Relaxed surfaces of LaNaMgTeO6 (P21)

Miller indices refer to the conventional cell with roughly a = 5.6 Å, b = 5.5 Å, c = 7.9 Å, beta = 90.2°. A slab's termination, or an adsorbate's site, needn't be the most stable one. Unless it was free, the lattice is the bulk crystal's, which may come from another functional.

A (001) slab (4 La, 4 Mg, 4 Na, 24 O and 4 Te atoms), relaxed in r2SCAN:
40
Lattice="5.5528 0 0 0 5.5393 0 0 0 31.4233" pbc="T T F"
O 3.771 5.535 7.892
Na 1.445 0.048 8.127
Te 4.178 0.03 9.667
O 5.534 1.393 9.68
O 0.075 4.291 9.718
Mg 1.381 2.798 9.87
O 2.78 1.344 10.117
O 2.839 4.193 10.145
O 4.453 0.035 11.671
La 4.173 2.819 11.721
La 1.367 0.048 11.756
O 1.077 2.706 11.853
O 2.878 1.558 13.38
O 2.611 4.203 13.358
Te 1.406 2.746 13.813
O 5.437 3.902 13.838
O 0.287 1.201 13.899
Mg 4.158 5.53 13.869
O 1.788 2.87 15.622
Na 4.181 2.662 15.692
Na 1.337 5.431 15.731
O 3.73 0.1 15.801
O 5.231 3.971 17.524
O 0.081 1.133 17.586
Mg 1.36 2.76 17.554
Te 4.113 5.515 17.611
O 2.64 4.328 18.044
O 2.907 1.434 18.065
O 4.441 5.476 19.57
La 1.345 0.049 19.702
La 4.151 2.818 19.667
O 1.065 2.804 19.752
O 2.679 1.423 21.278
O 2.738 4.114 21.307
Mg 4.137 0.028 21.553
O 5.444 1.521 21.705
O 5.537 4.163 21.743
Te 1.34 2.8 21.756
Na 4.073 2.818 23.296
O 1.747 2.765 23.532

A (001) slab (4 La, 4 Mg, 4 Na, 24 O and 4 Te atoms), relaxed in r2SCAN with the first 18 atoms held:
40
Lattice="5.5528 0 0 0 5.5393 0 0 0 29.7142" pbc="T T F"
Te 1.401 2.775 11.98
O 5.469 3.967 12.046
Mg 4.154 0.013 12.072
O 0.237 1.266 12.073
O 1.803 2.87 13.789
Na 4.196 2.701 13.89
Na 1.322 5.47 13.898
O 3.715 0.1 13.999
O 0.049 1.197 15.742
Mg 1.364 2.783 15.716
O 5.281 4.035 15.715
Te 4.117 0.005 15.808
O 2.882 1.438 16.247
O 2.675 4.313 16.237
La 1.342 0.101 17.848
La 4.141 2.871 17.835
O 4.447 5.511 17.779
O 1.037 2.741 17.905
Te 4.191 0.055 7.925
O 5.482 1.478 7.964
Mg 1.385 2.819 7.98
O 0.034 4.263 8.002
O 2.763 1.388 8.286
O 2.823 4.193 8.295
La 1.374 0.068 9.928
O 4.401 0.055 9.871
La 4.178 2.837 9.92
O 1.083 2.745 10.021
O 2.844 1.554 11.538
O 2.627 4.216 11.519
O 2.563 4.232 19.446
O 2.829 1.563 19.451
O 0.242 1.21 19.932
Te 1.354 2.769 19.899
O 5.367 3.904 19.918
Mg 4.133 5.538 19.977
O 1.687 2.874 21.712
Na 1.471 5.457 21.748
Na 4.043 2.587 21.755
O 3.779 0.229 21.895

A (011) slab (6 La, 6 Mg, 6 Na, 36 O and 6 Te atoms), relaxed in r2SCAN with the first 22 atoms held:
60
Lattice="5.5528 0 0 -0.0347 9.6448 0 0 0 29.0692" pbc="T T F"
Mg 1.364 6.321 12.18
Mg 4.154 1.748 12.355
O 2.636 0.541 13.15
La 4.141 8.107 13.325
O 3.715 3.375 13.39
Na 1.322 3.195 13.47
O 0.049 5.432 13.493
O 1.037 8.089 13.472
O 5.469 0.816 13.638
O 2.882 5.984 13.586
Te 4.117 4.801 14.507
Te 1.401 0.077 14.576
O 2.808 8.663 15.338
O 1.803 1.613 15.537
La 1.342 6.527 15.6
Na 4.196 1.598 15.733
O 5.281 3.859 15.689
O 4.447 6.395 15.666
O 2.675 4.445 15.762
O 0.202 8.931 15.864
Mg 1.364 3.14 16.715
Mg 4.119 8.211 16.889
O 2.514 3.468 8.415
O 3.548 6.733 8.707
La 4.063 1.512 8.793
Mg 3.617 4.908 8.997
Na 1.207 6.844 8.968
O 5.468 8.737 8.97
O 0.79 1.627 9.136
O 2.797 9.255 9.136
O 5.339 4.124 9.216
Te 1.328 3.267 9.954
Te 4.046 8.039 9.955
O 2.093 4.893 10.637
O 2.847 2.21 10.727
La 1.334 0.106 11.042
O 5.217 6.961 11.067
O 2.628 7.645 11.223
O 4.428 9.596 11.204
O 0.308 2.739 11.485
Na 4.364 4.674 11.581
Na 1.356 0.135 17.677
O 2.68 6.993 17.725
O 3.641 0.203 17.947
O 1.038 4.908 17.881
La 4.147 4.888 17.968
O 0.109 2.11 18.103
O 2.909 2.802 18.12
O 0.03 7.421 18.079
Te 4.089 1.573 19.148
Te 1.368 6.523 19.081
O 2.708 5.412 19.867
La 1.311 3.454 20.018
Na 4.149 7.7 20.094
O 4.517 3.126 20.173
O 0.042 5.742 20.155
O 1.859 7.939 20.214
O 5.048 0.371 20.287
O 2.493 1.363 20.286
Mg 1.251 9.625 20.617

A (11-1) slab (6 La, 6 Mg, 6 Na, 36 O and 6 Te atoms), relaxed in r2SCAN with the first 24 atoms held:
60
Lattice="7.8433 0 0 3.9067 8.8049 0 0 0 26.2551" pbc="T T F"
O 6.601 8.337 11.115
Na 8.731 3.978 11.337
Na 4.878 4.002 11.402
O 10.971 8.422 11.572
O 8.871 6.862 11.893
O 6.674 2.349 12.22
Te 2.918 6.541 12.214
O 3.102 1.844 12.315
Mg 6.862 6.464 12.265
O 4.812 6.573 12.427
O 2.701 4.764 12.7
La 1.046 0.404 13.01
La 4.984 0.4 13.029
O 7.235 4.846 13.34
O 6.988 7.836 13.845
Te 6.883 3.128 13.947
Mg 2.95 3.201 13.886
O 8.769 2.671 14.013
O 10.52 7.296 13.951
O 4.993 3.32 14.127
O 6.625 1.268 14.632
Na 4.819 5.714 14.853
Na 8.809 5.738 14.918
O 3.153 1.353 15.089
Na 4.789 2.132 8.144
O 6.897 6.668 8.121
O 4.876 5.043 8.379
O 3.011 0.557 8.726
Te 6.779 4.913 8.804
O 8.745 4.977 8.828
O 10.749 8.705 8.787
O 6.711 3.054 8.875
Mg 2.918 4.713 9.009
La 4.849 7.72 9.368
La 8.849 7.595 9.482
O 3.312 3.091 9.839
Mg 6.894 1.438 10.28
O 3.07 6.159 10.285
Te 2.965 1.363 10.44
O 4.884 1.022 10.535
O 1.063 1.495 10.534
O 6.615 5.363 10.578
O 4.934 8.494 15.395
O 2.816 4.361 15.542
Te 6.858 8.287 15.729
Mg 10.763 8.23 15.844
O 7.023 3.533 15.867
O 8.756 8.36 15.861
O 6.704 6.484 16.133
La 1.066 2.063 16.577
La 5.079 1.977 16.664
Mg 6.936 4.969 17.19
Te 2.996 4.729 17.341
O 3.147 6.587 17.254
O 2.64 0.203 17.444
O 7.06 0.916 17.355
O 4.943 4.541 17.51
O 8.921 4.691 17.627
O 2.996 2.932 17.935
Na 4.6 8 18.23
